Relaxed point defects in MnSiO3 (C2/c)

Each is one defect in a periodic cell, named by the atoms that it adds and removes. Nearby atoms may have rearranged, and its site needn't be the most stable one. Unless it was free, the lattice is the bulk crystal's, which may come from another functional.

One Si vacancy (Mn24O72Si23, net moment 2 μB), relaxed in r2SCAN+U:
119
Lattice="-1.7751 9.2529 5.0599 4.5911 9.2529 15.1892 13.4668 -9.2529 -10.1106" pbc="T T T"
O 10.071 -4.479 -4.667
O 13.123 -4.104 -4.664
O 7.721 -2.172 -4.223
Mn 11.451 -2.559 -3.99
Si 8.387 -0.742 -3.943
Mn 11.262 0.71 -3.874
O 9.954 -0.731 -3.42
O 7.525 0.11 -2.834
O 11.765 -2.521 -1.977
O 11.777 0.81 -1.881
O 6.85 2.327 -1.719
Si 7.558 0.931 -1.398
Mn 10.466 2.504 -1.376
Mn 10.395 -1.066 -1.291
Si 13.307 0.744 -1.263
O 9.125 1.066 -0.904
O 4 2.18 -0.578
O 6.719 0.104 -0.273
O 3.506 -0.307 0.013
O 13.275 -0.334 0.004
O 10.824 2.549 0.509
O 0.808 1.998 0.726
O 10.827 -0.841 0.8
O 15.813 -2.158 0.881
O 5.847 3.877 0.899
Si 12.369 -0.78 1.322
Mn 9.416 0.916 1.262
Mn 14.357 2.105 1.388
Mn 4.481 2.293 1.393
Si 11.423 3.802 1.355
Mn 4.436 5.575 1.425
Mn 1.262 3.816 1.489
Si 7.37 3.909 1.458
O 8.021 2.472 1.755
O 12.951 3.625 1.822
O 15.551 0.154 2.198
O 3.185 3.808 2.156
O 12.482 0.34 2.544
O 10.482 4.163 2.644
O 7.392 4.695 2.905
O 0.138 3.889 3.222
O 10.031 0.89 3.273
O 5.006 2.322 3.427
O 15.011 2.322 3.37
O 0.356 6.63 3.358
O 4.925 5.477 3.533
Si 15.627 0.885 3.679
Mn 8.622 2.375 3.746
Si 11.533 0.781 3.848
Si 10.579 5.396 3.757
Mn 3.608 3.657 3.937
Mn 13.47 3.673 3.916
Mn 3.35 6.962 3.919
Si 6.47 5.444 4.037
Si 0.579 5.242 4.059
O 12.093 5.518 4.311
O 2.2 5.124 4.446
O 7.121 6.868 4.415
O 12.133 2.127 4.479
O 9.616 4.944 4.978
O 6.554 4.565 5.432
O 9.131 2.482 5.716
O -0.766 8.374 5.737
O 4.08 7.144 5.831
O 4.147 3.638 5.865
O 14.001 3.788 5.985
Si 9.709 3.883 6.224
Si 4.806 8.534 6.212
Si 0.758 8.446 6.316
Mn 12.591 5.628 6.414
Mn 12.579 2.246 6.451
Si 15.521 3.879 6.519
Mn 2.746 5.578 6.477
Mn 7.659 6.844 6.46
Si 5.62 3.867 6.581
O 11.218 3.837 6.833
O 16.234 2.451 6.937
O 1.349 7.094 6.943
O 6.29 8.446 6.862
O 11.139 7.105 7.019
O 3.848 9.445 7.224
O 8.745 4.568 7.322
O 0.79 9.508 7.597
O 5.483 4.883 7.836
O 15.488 4.627 7.985
O 3.041 5.361 8.52
O 13.025 5.513 8.522
O 8.002 6.676 8.499
Si 3.878 10.11 8.748
Si 8.651 5.233 8.807
Si 14.565 5.5 9.024
Mn 11.505 6.987 9.04
Mn 1.851 7.079 8.963
Si 4.581 5.522 9.059
Mn 6.583 8.137 9.096
O 15.278 6.917 9.28
O 4.91 7.047 9.252
O 5.382 10.164 9.315
O 10.14 5.364 9.488
O 0.446 11.338 9.482
O 2.912 9.263 9.772
O 12.939 9.299 9.805
O 9.852 8.909 10.137
O 7.352 8.597 10.941
Si 3.046 8.518 11.263
Si 8.861 8.508 11.437
Mn 5.97 10.179 11.395
O 4.523 8.65 11.84
O 9.444 7.132 12.05
O 4.576 11.805 12.255
O 8.993 9.598 12.717
O 6.481 10.17 13.489
Si 8.029 10.07 13.977
Mn 9.918 12.975 14.004
Mn 5.11 11.63 14.111
O 3.675 10.205 14.433
O 5.931 13.412 14.671
O 2.984 13.85 15.491
Mn 3.511 17.273 18.663

One Mn vacancy (Mn23O72Si24, net moment 3 μB), relaxed in r2SCAN+U:
119
Lattice="-1.7751 9.2529 5.0599 4.5911 9.2529 15.1892 13.4668 -9.2529 -10.1106" pbc="T T T"
O 13.22 -4.486 -5.268
O 10.147 -4.763 -4.841
O 7.727 -2.23 -4.358
Mn 11.224 -2.461 -3.798
Si 8.328 -0.832 -3.848
Mn 11.227 0.927 -3.787
O 9.865 -0.877 -3.323
O 7.392 -0.255 -2.622
O 11.818 -2.416 -1.831
O 6.823 2.147 -1.849
O 11.714 0.829 -1.713
Si 7.455 0.767 -1.321
Mn 10.348 2.447 -1.303
Mn 10.355 -0.96 -1.244
Si 13.246 0.767 -1.183
O 8.99 0.857 -0.8
O 6.574 0.173 -0.062
O 13.315 -0.215 0.148
O 3.45 -0.18 0.163
O 15.922 -2.249 0.732
O 10.916 2.413 0.698
O 10.837 -0.852 0.836
O 0.935 2.443 0.763
O 5.905 3.756 0.837
Si 11.534 3.829 1.145
Si 1.54 3.882 1.183
Mn 9.496 0.959 1.278
Mn 4.462 2.237 1.287
Mn 14.469 2.206 1.281
Mn 4.489 5.556 1.278
Si 12.376 -0.822 1.356
Si 7.428 3.833 1.396
O 3.078 3.808 1.728
O 13.058 3.77 1.712
O 8.068 2.438 1.88
O 10.584 4.498 2.31
O 0.625 4.598 2.334
O 15.449 -0.27 2.413
O 12.43 0.154 2.691
O 7.474 4.817 2.721
O 15.061 2.147 3.264
O 5.005 2.18 3.271
O 9.91 0.662 3.409
O 4.996 5.469 3.363
O 0.105 7.023 3.463
Si 15.603 0.706 3.733
Si 10.654 5.417 3.679
Si 0.664 5.535 3.688
Mn 3.574 3.702 3.811
Mn 13.589 3.662 3.782
Mn 3.598 7.039 3.788
Si 11.482 0.733 3.904
Mn 8.58 2.364 3.851
Si 6.522 5.426 3.918
O 17.177 0.624 4.22
O 12.177 5.442 4.238
O 2.207 5.503 4.241
O 12.044 2.182 4.328
O 7.127 6.83 4.422
O 9.698 4.739 4.831
O 6.601 4.438 5.237
O -0.836 8.378 5.701
O 9.123 2.416 5.812
O 14.073 3.804 5.846
O 4.201 7.054 5.778
O 4.132 3.79 5.895
Si 9.747 3.84 6.217
Mn 12.67 2.25 6.299
Mn 2.748 5.57 6.32
Mn 12.671 5.559 6.323
Si 4.78 8.442 6.329
Si 15.616 3.874 6.384
Mn 7.709 6.808 6.386
Si 0.682 8.419 6.353
Si 5.662 3.84 6.452
O 16.201 2.433 6.81
O 11.27 3.793 6.779
O 1.262 7.02 6.873
O 11.2 7.02 6.891
O 6.299 8.396 6.983
O 8.801 4.586 7.34
O 3.787 9.072 7.474
O 0.673 9.386 7.695
O 15.629 4.681 7.829
O 5.747 4.846 7.758
O 13.158 5.42 8.411
O 3.274 5.494 8.395
O 8.263 6.868 8.372
Si 8.857 5.423 8.769
Si 3.863 10.039 8.818
Si 4.819 5.542 8.944
Mn 1.881 7.01 8.856
Mn 11.771 6.979 8.86
Mn 6.77 8.271 8.936
Si 14.685 5.391 8.96
O 5.356 7.03 9.216
O 10.383 5.425 9.32
O 5.401 10.099 9.333
O 15.283 6.818 9.404
O 0.416 11.409 9.422
O 2.976 9.397 10.05
O 12.877 9.426 10.026
O 9.845 9.047 10.31
O 7.309 8.487 10.761
Si 3.031 8.401 11.38
Si 8.795 8.415 11.423
Mn 5.899 10.115 11.421
O 9.379 7.009 11.926
O 4.516 8.464 12.043
O 4.487 11.686 12.006
O 8.84 9.361 12.788
O 6.411 10.092 13.502
Mn 10.003 12.903 13.929
Si 7.951 10.023 14
Mn 5.037 11.645 13.965
O 8.571 11.427 14.475
O 6.127 13.94 14.93
O 3.074 13.83 15.34
Mn 3.28 17.509 18.933
